Relaxed structures from a DFT study of these cases:
- a top Zr atom (originally bonded to 6 O) on bare monoclinic ZrO2(-111)
- a top Zr atom (originally bonded to 6 O) carrying 3 OCH3 (the surface has 3 H on its O atoms) on bare monoclinic ZrO2(-111)
- a top Zr atom (originally bonded to 6 O) carrying 4 OCH3 (the surface has 4 H on its O atoms) on bare monoclinic ZrO2(-111)

They can include metastable forms and reference structures, such as a clean host or a free molecule. Learned potentials proposed many of the starting structures, and made any amorphous part.

A slab (C4H16O76Zr36), relaxed in r2SCAN+rVV10 with the first 36 atoms held:
132
Lattice="11.9703 0 0 -4.9808 11.1149 0 0 0 27.5" pbc="T T F"
O 8.003 3.232 6
O 2.352 6.937 6
O -3.298 10.642 6
O 10.682 0.442 6.446
O 5.031 4.147 6.446
O -0.619 7.852 6.446
O 4.436 0.532 6.537
O -1.214 4.237 6.537
O 5.106 7.942 6.537
O 8.232 0.659 6.926
Zr 9.528 2.347 6.899
O 2.582 4.364 6.926
Zr 3.877 6.052 6.899
O -3.069 8.069 6.926
Zr -1.773 9.757 6.899
O 1.8 2.027 7.142
O 8.12 5.732 7.142
O 2.47 9.437 7.142
Zr 3.832 2.599 7.155
Zr -1.819 6.304 7.155
Zr 4.501 10.009 7.155
Zr 6.307 0.128 7.431
Zr 0.589 0.353 7.428
Zr 0.657 3.833 7.431
Zr 6.909 4.058 7.428
Zr 6.976 7.538 7.431
Zr 1.258 7.763 7.428
O 5.876 2.143 7.948
O 0.226 5.848 7.948
O 6.546 9.553 7.948
O -0.562 2.257 8.149
O 5.758 5.962 8.149
O 0.108 9.667 8.149
O 8.593 3.098 8.498
O 2.943 6.803 8.498
O -2.708 10.508 8.498
O 3.764 2.963 9.144
O -1.89 6.652 9.132
O 4.442 10.332 9.142
O 6.687 0.203 9.508
O 1.04 3.895 9.51
O 7.361 7.619 9.516
O 0.255 0.308 9.726
O 6.574 4.014 9.746
O 0.908 7.718 9.728
Zr 5.533 2.076 10.048
Zr 6.212 9.46 10.048
Zr -0.119 5.782 10.09
O 4.244 0.493 10.212
Zr -0.281 2.286 10.268
O -1.384 4.153 10.27
Zr 6.057 5.997 10.294
O 4.93 7.873 10.274
Zr 0.394 9.696 10.282
Zr 8.621 3.582 10.524
Zr 2.943 7.277 10.527
Zr -2.687 11.027 10.495
O 9.727 1.708 10.57
O 4.104 5.429 10.584
O -1.573 9.173 10.592
Zr 8.446 0.116 10.753
Zr 2.789 3.87 10.776
Zr -2.817 7.544 10.768
O 1.753 1.914 11.117
O 8.146 5.587 11.09
O 2.443 9.278 11.083
O 7.276 1.95 11.294
O 1.656 5.675 11.272
O -4.001 9.407 11.304
O -1.097 6.714 11.629
O 4.58 2.993 11.672
O 5.271 10.364 11.668
O 6.133 6.428 12.338
O 0.393 10.214 12.297
O -0.29 2.581 12.367
O 2.522 0.004 12.65
O 8.808 3.596 12.646
O 3.262 7.292 12.676
O 8.131 0.03 12.822
H -1.017 3.064 12.786
O 2.453 3.75 12.901
O -3.192 7.475 12.886
Zr 1.489 1.809 13.335
Zr 7.928 5.434 13.307
Zr 2.082 9.246 13.347
Zr 7.669 2.054 13.39
Zr -3.631 9.495 13.382
Zr 1.977 5.746 13.546
Zr 4.539 3.317 13.649
O 0.888 7.61 13.575
O 0.016 5.227 13.653
Zr -1.162 7.095 13.733
Zr 5.188 10.613 13.658
O 5.75 1.549 13.808
Zr 5.062 7.218 13.798
O 6.432 8.867 13.845
O 0.239 0.174 13.888
O 6.599 3.881 13.868
Zr -0.522 10.974 13.899
O 4.102 5.347 14.207
O 3.976 9.095 14.331
O -1.774 9.192 14.264
O 3.32 1.753 14.372
O -2.388 5.557 14.449
O 9.348 1.299 14.513
O 1.015 10.117 14.787
O 6.674 6.358 14.947
O 0.533 2.764 15.034
H 9.739 2.032 15.135
H 6.406 5.594 15.469
H 0.147 2.079 15.592
Zr -0.552 4.664 15.586
O 1.66 5.302 15.565
O -0.726 6.805 15.819
O 10.002 3.169 15.972
H 1.059 7.76 16.301
H 8.377 4.367 16.474
H 3.487 5.442 16.522
H 8.144 2.611 16.672
C 2.498 5.002 16.664
C 0.046 7.615 16.687
C 8.87 3.431 16.77
H 2.608 3.914 16.763
H -0.425 8.597 16.774
O -0.243 4.601 17.547
H 2.051 5.387 17.582
H 0.097 7.134 17.667
H 9.142 3.512 17.828
H -0.607 2.725 18.338
C -0.113 3.679 18.58
H 0.944 3.463 18.79
H -0.562 4.066 19.504

A slab (C4H16O76Zr36), relaxed in r2SCAN+rVV10 with the first 36 atoms held:
132
Lattice="11.9703 0 0 -4.9808 11.1149 0 0 0 27.5" pbc="T T F"
O 8.003 3.232 6
O 2.352 6.937 6
O -3.298 10.642 6
O 10.682 0.442 6.446
O 5.031 4.147 6.446
O -0.619 7.852 6.446
O 4.436 0.532 6.537
O -1.214 4.237 6.537
O 5.106 7.942 6.537
O 8.232 0.659 6.926
Zr 9.528 2.347 6.899
O 2.582 4.364 6.926
Zr 3.877 6.052 6.899
O -3.069 8.069 6.926
Zr -1.773 9.757 6.899
O 1.8 2.027 7.142
O 8.12 5.732 7.142
O 2.47 9.437 7.142
Zr 3.832 2.599 7.155
Zr -1.819 6.304 7.155
Zr 4.501 10.009 7.155
Zr 6.307 0.128 7.431
Zr 0.589 0.353 7.428
Zr 0.657 3.833 7.431
Zr 6.909 4.058 7.428
Zr 6.976 7.538 7.431
Zr 1.258 7.763 7.428
O 5.876 2.143 7.948
O 0.226 5.848 7.948
O 6.546 9.553 7.948
O -0.562 2.257 8.149
O 5.758 5.962 8.149
O 0.108 9.667 8.149
O 8.593 3.098 8.498
O 2.943 6.803 8.498
O -2.708 10.508 8.498
O 3.767 2.961 9.14
O -1.883 6.652 9.14
O 4.448 10.354 9.142
O 6.694 0.208 9.506
O 1.035 3.903 9.511
O 7.361 7.627 9.512
O 0.244 0.301 9.732
O 6.564 4.007 9.736
O 0.908 7.717 9.738
Zr 5.533 2.07 10.042
Zr 6.221 9.462 10.045
Zr -0.124 5.778 10.097
O 4.244 0.484 10.203
O 4.914 7.881 10.236
Zr -0.267 2.282 10.282
O -1.389 4.146 10.26
Zr 6.03 6.003 10.257
Zr 0.395 9.703 10.284
Zr 8.624 3.578 10.511
Zr 2.937 7.285 10.517
Zr -2.69 11.036 10.52
O 9.735 1.711 10.604
O 4.088 5.431 10.585
O -1.556 9.156 10.611
Zr 8.45 0.114 10.761
Zr 2.779 3.846 10.774
Zr -2.804 7.544 10.78
O 8.099 5.596 11.048
O 1.758 1.907 11.091
O 2.449 9.294 11.081
O 7.283 1.952 11.294
O 1.646 5.674 11.284
O -3.996 9.4 11.304
O 4.585 2.98 11.659
O -1.112 6.636 11.679
O 5.262 10.344 11.673
O 6.091 6.475 12.306
O 0.421 10.248 12.295
O -0.26 2.654 12.382
O 8.767 3.657 12.638
O 3.25 7.327 12.671
O -2.427 11.072 12.669
H -0.951 3.194 12.793
O 8.16 0.059 12.861
O 2.469 3.76 12.888
O -3.189 7.464 12.879
Zr 7.766 5.46 13.188
Zr 7.669 2.076 13.376
Zr 2.073 9.263 13.355
Zr -3.604 9.474 13.382
Zr 1.439 1.851 13.481
Zr 2.02 5.76 13.497
O 0.871 7.608 13.508
Zr 4.521 3.299 13.631
Zr 5.214 10.621 13.655
O 0.226 0.151 13.848
O 5.779 1.537 13.802
Zr -1.118 7.036 13.812
Zr 5.033 7.264 13.807
O 6.431 8.867 13.835
O 6.56 3.895 13.857
O 0.056 5.22 13.869
Zr -0.53 10.971 13.894
O 4.11 5.354 14.133
O -1.752 9.126 14.292
O 3.975 9.114 14.349
O 3.371 1.73 14.364
O 9.405 1.399 14.522
O 9.325 5.651 14.467
O 1.001 10.084 14.797
O 6.587 6.373 14.943
H 9.893 2.09 15.021
H 9.591 4.847 15.008
O 0.798 2.766 15.071
H 6.307 5.569 15.395
O 1.924 5.598 15.612
O 10.092 3.714 15.939
Zr 0.083 4.462 15.852
O -0.7 6.605 15.887
H 3.22 7.069 16.285
C 2.776 6.116 16.605
H -2.567 7.07 16.674
H 3.585 5.415 16.836
C -1.499 7.151 16.918
H 8.599 2.737 16.985
C 9.177 3.669 17.017
H 8.475 4.511 16.965
H -1.259 8.209 17.064
H 2.204 6.316 17.514
O 0.38 4.389 17.783
H -1.321 6.615 17.856
H 9.7 3.717 17.977
C 0.748 4.567 19.112
H 1.779 4.234 19.281
H 0.68 5.621 19.408
H 0.095 3.988 19.775

A slab (C4H16O76Zr36), relaxed in r2SCAN+rVV10 with the first 36 atoms held:
132
Lattice="11.9703 0 0 -4.9808 11.1149 0 0 0 27.5" pbc="T T F"
O 8.003 3.232 6
O 2.352 6.937 6
O -3.298 10.642 6
O 10.682 0.442 6.446
O 5.031 4.147 6.446
O -0.619 7.852 6.446
O 4.436 0.532 6.537
O -1.214 4.237 6.537
O 5.106 7.942 6.537
O 8.232 0.659 6.926
Zr 9.528 2.347 6.899
O 2.582 4.364 6.926
Zr 3.877 6.052 6.899
O -3.069 8.069 6.926
Zr -1.773 9.757 6.899
O 1.8 2.027 7.142
O 8.12 5.732 7.142
O 2.47 9.437 7.142
Zr 3.832 2.599 7.155
Zr -1.819 6.304 7.155
Zr 4.501 10.009 7.155
Zr 6.307 0.128 7.431
Zr 0.589 0.353 7.428
Zr 0.657 3.833 7.431
Zr 6.909 4.058 7.428
Zr 6.976 7.538 7.431
Zr 1.258 7.763 7.428
O 5.876 2.143 7.948
O 0.226 5.848 7.948
O 6.546 9.553 7.948
O -0.562 2.257 8.149
O 5.758 5.962 8.149
O 0.108 9.667 8.149
O 8.593 3.098 8.498
O 2.943 6.803 8.498
O -2.708 10.508 8.498
O 3.764 2.963 9.144
O -1.888 6.653 9.13
O 4.442 10.337 9.141
O 6.688 0.202 9.508
O 1.04 3.897 9.51
O 7.361 7.619 9.515
O 0.254 0.312 9.726
O 6.573 4.014 9.746
O 0.909 7.718 9.728
Zr 5.535 2.076 10.048
Zr 6.21 9.462 10.045
Zr -0.117 5.781 10.088
O 4.244 0.493 10.208
Zr -0.282 2.289 10.273
O -1.385 4.153 10.264
Zr 6.057 5.997 10.293
O 4.929 7.873 10.266
Zr 0.395 9.696 10.28
Zr 8.62 3.581 10.524
Zr 2.943 7.277 10.527
Zr -2.686 11.032 10.495
O 9.731 1.707 10.58
O 4.105 5.429 10.586
O -1.572 9.174 10.596
Zr 8.443 0.117 10.756
Zr 2.789 3.871 10.775
Zr -2.817 7.547 10.762
O 1.747 1.918 11.12
O 8.144 5.587 11.088
O 2.444 9.277 11.084
O 7.277 1.951 11.298
O 1.653 5.676 11.275
O -4.001 9.413 11.295
O -1.097 6.709 11.628
O 4.581 2.989 11.669
O 5.261 10.354 11.664
O 6.132 6.438 12.337
O 0.397 10.217 12.294
O -0.282 2.621 12.378
O 2.535 0.01 12.649
O 8.815 3.595 12.645
O 3.266 7.288 12.678
O 8.129 0.032 12.826
H -1.022 3.103 12.777
O 2.465 3.76 12.897
O -3.195 7.486 12.873
Zr 1.482 1.817 13.339
Zr 7.931 5.436 13.302
Zr 2.083 9.244 13.348
Zr 7.677 2.06 13.399
Zr -3.634 9.499 13.368
Zr 4.543 3.319 13.645
Zr 1.987 5.743 13.552
O 0.888 7.603 13.568
O 0.025 5.205 13.681
Zr -1.166 7.11 13.721
Zr 5.186 10.614 13.653
O 0.227 0.176 13.815
O 5.755 1.55 13.81
O 6.596 3.886 13.849
Zr 5.066 7.219 13.803
O 6.435 8.873 13.86
Zr -0.52 10.981 13.891
O 4.099 5.35 14.221
O 3.974 9.091 14.333
O -1.778 9.195 14.261
O 3.325 1.757 14.373
O -2.371 5.569 14.404
O 9.359 1.296 14.514
O 1.009 10.109 14.785
O 6.689 6.364 14.941
H 9.704 2.051 15.131
O 0.612 2.739 15.091
H 6.458 5.612 15.497
Zr -0.565 4.669 15.585
O 1.654 5.36 15.587
O -0.759 6.814 15.815
O 9.856 3.281 15.912
H 1.563 1.192 16.117
C 0.697 1.858 16.209
H -0.205 1.242 16.287
H 1.022 7.765 16.321
H 3.491 5.566 16.509
C 2.487 5.184 16.709
C -0.006 7.643 16.677
H -0.465 8.633 16.719
H 9.844 3.042 16.843
H 2.57 4.118 16.96
H 0.812 2.429 17.133
O -0.289 4.544 17.534
H 2.071 5.707 17.573
H 0.009 7.204 17.678
C 0.047 4.527 18.879
H 0.949 3.924 19.059
H 0.246 5.536 19.261
H -0.766 4.101 19.481

A slab (C4H16O76Zr36), relaxed in r2SCAN+rVV10 with the first 36 atoms held:
132
Lattice="11.9703 0 0 -4.9808 11.1149 0 0 0 27.5" pbc="T T F"
O 8.003 3.232 6
O 2.352 6.937 6
O -3.298 10.642 6
O 10.682 0.442 6.446
O 5.031 4.147 6.446
O -0.619 7.852 6.446
O 4.436 0.532 6.537
O -1.214 4.237 6.537
O 5.106 7.942 6.537
O 8.232 0.659 6.926
Zr 9.528 2.347 6.899
O 2.582 4.364 6.926
Zr 3.877 6.052 6.899
O -3.069 8.069 6.926
Zr -1.773 9.757 6.899
O 1.8 2.027 7.142
O 8.12 5.732 7.142
O 2.47 9.437 7.142
Zr 3.832 2.599 7.155
Zr -1.819 6.304 7.155
Zr 4.501 10.009 7.155
Zr 6.307 0.128 7.431
Zr 0.589 0.353 7.428
Zr 0.657 3.833 7.431
Zr 6.909 4.058 7.428
Zr 6.976 7.538 7.431
Zr 1.258 7.763 7.428
O 5.876 2.143 7.948
O 0.226 5.848 7.948
O 6.546 9.553 7.948
O -0.562 2.257 8.149
O 5.758 5.962 8.149
O 0.108 9.667 8.149
O 8.593 3.098 8.498
O 2.943 6.803 8.498
O -2.708 10.508 8.498
O 3.767 2.96 9.144
O -1.891 6.655 9.134
O 4.438 10.326 9.143
O 6.687 0.195 9.51
O 1.037 3.906 9.506
O 7.364 7.619 9.519
O 0.24 0.299 9.726
O 6.577 4.014 9.748
O 0.912 7.723 9.722
Zr 5.532 2.074 10.047
Zr -0.121 5.784 10.091
Zr 6.214 9.457 10.051
O 4.245 0.492 10.229
Zr -0.264 2.287 10.268
O -1.385 4.156 10.268
Zr 6.059 5.994 10.295
O 4.93 7.867 10.27
Zr 0.377 9.697 10.28
Zr 8.623 3.58 10.523
Zr 2.951 7.248 10.501
Zr -2.707 11.05 10.51
O 9.727 1.702 10.564
O 4.107 5.421 10.587
O -1.576 9.178 10.586
Zr 8.455 0.129 10.746
Zr 2.773 3.848 10.789
Zr -2.811 7.55 10.777
O 1.737 1.926 11.09
O 8.152 5.586 11.098
O 2.445 9.259 11.086
O 7.275 1.943 11.294
O 1.658 5.68 11.268
O -4.005 9.407 11.314
O -1.081 6.736 11.633
O 4.583 2.981 11.675
O 5.256 10.35 11.674
O 6.139 6.438 12.338
O 0.417 10.193 12.324
O -0.34 2.61 12.356
O 8.808 3.576 12.642
O -2.416 11.08 12.639
H -1.109 3.076 12.721
O 3.256 7.314 12.672
O 8.113 0.01 12.822
O 2.467 3.776 12.902
O -3.173 7.483 12.904
Zr 2.166 9.181 13.232
Zr 7.934 5.418 13.305
Zr 7.662 2.037 13.395
Zr -3.623 9.496 13.393
Zr 1.341 1.936 13.53
Zr 4.532 3.308 13.646
O 0.026 5.278 13.637
Zr 1.982 5.753 13.566
O 0.913 7.662 13.662
Zr 5.199 10.615 13.666
O 0.223 0.151 13.841
O 5.743 1.49 13.803
Zr -1.152 7.063 13.757
Zr 5.083 7.209 13.809
Zr -0.643 11.02 13.806
O 6.593 3.854 13.861
O 6.436 8.86 13.873
O 4.124 5.351 14.197
O 3.965 9.083 14.331
O -1.754 9.227 14.313
O 3.317 1.75 14.364
O -2.386 5.527 14.415
O 9.334 1.279 14.517
O 6.687 6.34 14.948
O 1.013 10.118 14.892
O 0.545 2.855 14.992
H 9.711 2.016 15.162
H 6.416 5.578 15.472
H 0.8 9.424 15.528
Zr -0.523 4.524 15.563
O 1.705 5.348 15.572
O -0.732 6.75 15.828
O 9.908 3.174 15.956
H 1.04 7.657 16.418
H 8.357 4.45 16.488
H 8 2.707 16.587
H 3.517 5.463 16.565
C 8.78 3.469 16.741
H 2.681 3.893 16.664
C 2.539 4.983 16.651
C -0.003 7.524 16.742
H -0.485 8.503 16.865
O -0.24 4.575 17.532
H 2.066 5.272 17.591
H 0.02 7.022 17.713
H 9.031 3.474 17.808
H -0.651 2.645 18.177
C -0.142 3.566 18.495
H 0.908 3.312 18.692
H -0.588 3.898 19.441

A slab (C4H16O76Zr36), relaxed in r2SCAN+rVV10 with the first 36 atoms held:
132
Lattice="11.9703 0 0 -4.9808 11.1149 0 0 0 27.5" pbc="T T F"
O 8.003 3.232 6
O 2.352 6.937 6
O -3.298 10.642 6
O 10.682 0.442 6.446
O 5.031 4.147 6.446
O -0.619 7.852 6.446
O 4.436 0.532 6.537
O -1.214 4.237 6.537
O 5.106 7.942 6.537
O 8.232 0.659 6.926
Zr 9.528 2.347 6.899
O 2.582 4.364 6.926
Zr 3.877 6.052 6.899
O -3.069 8.069 6.926
Zr -1.773 9.757 6.899
O 1.8 2.027 7.142
O 8.12 5.732 7.142
O 2.47 9.437 7.142
Zr 3.832 2.599 7.155
Zr -1.819 6.304 7.155
Zr 4.501 10.009 7.155
Zr 6.307 0.128 7.431
Zr 0.589 0.353 7.428
Zr 0.657 3.833 7.431
Zr 6.909 4.058 7.428
Zr 6.976 7.538 7.431
Zr 1.258 7.763 7.428
O 5.876 2.143 7.948
O 0.226 5.848 7.948
O 6.546 9.553 7.948
O -0.562 2.257 8.149
O 5.758 5.962 8.149
O 0.108 9.667 8.149
O 8.593 3.098 8.498
O 2.943 6.803 8.498
O -2.708 10.508 8.498
O 3.778 2.968 9.141
O -1.867 6.66 9.135
O 4.435 10.387 9.137
O 6.704 0.208 9.511
O 1.045 3.923 9.508
O 7.352 7.625 9.508
O 0.248 0.315 9.73
O 6.558 4.008 9.743
O 0.912 7.709 9.741
Zr 5.575 2.061 10.061
Zr -0.118 5.759 10.062
Zr 6.184 9.498 10.052
O 4.253 0.483 10.179
O -1.398 4.166 10.218
O 4.914 7.868 10.209
Zr -0.266 2.289 10.284
Zr 6.028 5.997 10.271
Zr 0.406 9.709 10.282
Zr 8.609 3.578 10.534
Zr 2.954 7.306 10.501
Zr -2.674 11.046 10.513
O 9.763 1.733 10.646
O 4.079 5.425 10.601
O -1.544 9.139 10.625
Zr -2.846 7.558 10.715
Zr 8.455 0.14 10.819
Zr 2.797 3.816 10.759
O 8.094 5.614 11.039
O 1.779 1.913 11.073
O 2.452 9.299 11.086
O 7.306 1.971 11.303
O 1.636 5.66 11.317
O -3.987 9.41 11.258
O 4.562 2.949 11.676
O -1.103 6.617 11.681
O 5.201 10.302 11.65
O 6.073 6.433 12.339
O 0.437 10.288 12.28
O -0.186 2.775 12.353
O 3.29 7.301 12.624
O 8.753 3.745 12.663
O -2.353 11.077 12.659
H -1.039 2.757 12.826
O -3.207 7.465 12.797
O 8.111 0.059 12.944
O 2.457 3.772 12.917
Zr 7.806 5.5 13.223
Zr -3.62 9.472 13.318
Zr 2.077 5.773 13.385
O 0.887 7.603 13.42
Zr 2.092 9.292 13.353
O 0.257 0.102 13.517
Zr 1.427 1.812 13.456
Zr 7.779 2.135 13.568
Zr 4.539 3.286 13.646
Zr -1.127 7.147 13.63
Zr 5.194 10.646 13.724
O 5.778 1.564 13.834
O 6.51 3.96 13.813
Zr 5.043 7.285 13.844
O 9.844 1.591 13.926
O 6.461 8.83 13.854
Zr -0.496 11.027 13.873
O -1.729 9.067 14.221
O 3.914 5.432 14.316
O 3.945 9.038 14.341
O 3.343 1.76 14.391
O 0.248 5.517 14.411
O -2.481 5.81 14.5
O 0.973 10.05 14.792
H -0.084 4.712 14.851
O 6.6 6.358 14.969
O 0.441 2.353 15.064
H -2.131 5.078 15.138
H 6.323 5.55 15.417
O 8.244 2.382 15.624
Zr 10.546 2.126 15.827
O 5.513 11.053 15.8
O -1.526 4.186 16.107
H 6.405 9.293 16.418
H 6.396 2.812 16.457
C 7.464 2.97 16.644
H 7.66 4.048 16.707
C 5.785 10.105 16.813
H -0.366 5.548 17.153
H 4.85 9.674 17.184
C -1.297 4.977 17.256
H -2.12 5.686 17.397
H 7.711 2.523 17.611
H 6.312 10.581 17.642
O 10.546 1.915 17.78
H -1.219 4.34 18.141
H 9.36 0.653 18.907
C 10.106 1.45 19.016
H 10.942 1.052 19.603
H 9.649 2.262 19.596
